Relaxed structures from a DFT study of the aqueous cleavage of the Si-Si bond of SiH2(OH)-SiH2PH2 (a cluster model of phosphorus-doped silicon) by HF; 3 further explicit waters

They can include metastable forms and fragments. Learned potentials proposed many of the starting structures.

The reactants' complex (1 F, 14 H, 4 O, 1 P and 2 Si atoms, singlet), relaxed in B3LYP-D4 in a continuum of water:
22
pbc="F F F"
O -0.548 -1.423 1.037
Si 0.325 -2.302 -0.073
Si 1.883 -0.94 -1.192
P 0.765 0.671 -2.344
F -0.167 2.752 1.664
O 0.774 0.347 2.52
O -2.776 -0.028 0.279
O -1.441 2.214 -0.283
H -0.047 -0.773 1.612
H 1.031 -3.433 0.589
H -0.666 -2.863 -1.024
H 2.747 -0.241 -0.203
H 2.753 -1.764 -2.075
H 1.861 1.132 -3.12
H 0.234 -0.194 -3.335
H -0.724 2.524 0.808
H 0.487 1.242 2.231
H 1.723 0.311 2.325
H -3.381 0.045 1.032
H -2.028 -0.591 0.597
H -1.993 1.404 -0.072
H -0.813 1.912 -0.974

The products' complex (1 F, 14 H, 4 O, 1 P and 2 Si atoms, singlet), relaxed in B3LYP-D4 in a continuum of water:
22
pbc="F F F"
O 0.948 0.585 -1.579
Si 0.859 -0.792 -2.44
Si -0.479 -1.716 1.438
P -2.391 -1.193 0.334
F 0.889 -0.439 -4.029
O -1.148 1.862 -0.688
O 0.075 2.38 1.707
O 2.332 1.105 0.776
H -1.793 1.15 -0.522
H -0.411 -1.51 -2.221
H 2.068 -1.592 -2.182
H -0.209 -0.639 2.421
H 0.631 -1.768 0.457
H -2.533 -2.448 -0.314
H -3.259 -1.497 1.417
H 3.068 1.708 0.596
H -0.796 2.089 0.212
H 0.112 1.085 -1.299
H 0.927 1.94 1.464
H 1.96 0.884 -0.107
H -0.295 1.826 2.412
H -0.553 -3.019 2.147

An intermediate (1 F, 14 H, 4 O, 1 P and 2 Si atoms, singlet), relaxed in B3LYP-D4 in a continuum of water:
22
pbc="F F F"
O -0.619 -1.021 1.122
Si -2.347 -0.839 -0.214
Si -0.885 0.092 -1.802
P -0.493 2.255 -1.198
F -3.773 -0.734 -1.138
O 3.024 -0.136 1.219
O 1.628 -2.331 0.341
O 0.71 1.304 1.792
H -0.218 -0.176 1.438
H -2.354 -2.304 -0.016
H -2.796 0.02 0.902
H -1.453 0.013 -3.176
H 0.44 -0.581 -1.817
H -1.804 2.728 -1.468
H 0.074 2.692 -2.424
H 0.151 -1.566 0.805
H 3.549 0.345 0.562
H 2.269 0.46 1.432
H 1.646 -2.358 -0.628
H 2.22 -1.575 0.585
H 0.444 1.907 1.07
H 0.589 1.805 2.615

An intermediate (1 F, 14 H, 4 O, 1 P and 2 Si atoms, singlet), relaxed in B3LYP-D4 in a continuum of water:
22
pbc="F F F"
O -0.222 1.399 1.344
Si -1.676 1.216 0.417
Si -1.972 -0.729 -0.879
P -0.759 -2.378 0.139
F -0.752 2.019 -0.92
O 2.112 0.876 0.467
O 2.466 -1.667 0.677
O 1.561 1.332 -1.992
H -0.323 1.056 2.245
H -2.66 2.336 0.319
H -2.384 0.545 1.623
H -1.494 -0.716 -2.291
H -3.411 -1.131 -0.907
H -1.383 -3.509 -0.448
H -1.509 -2.408 1.344
H 2.024 1.054 -0.539
H 2.272 -0.128 0.586
H 1.176 1.093 0.854
H 2.712 -1.96 1.57
H 1.568 -2.039 0.524
H 0.656 1.641 -1.74
H 1.999 2.099 -2.395
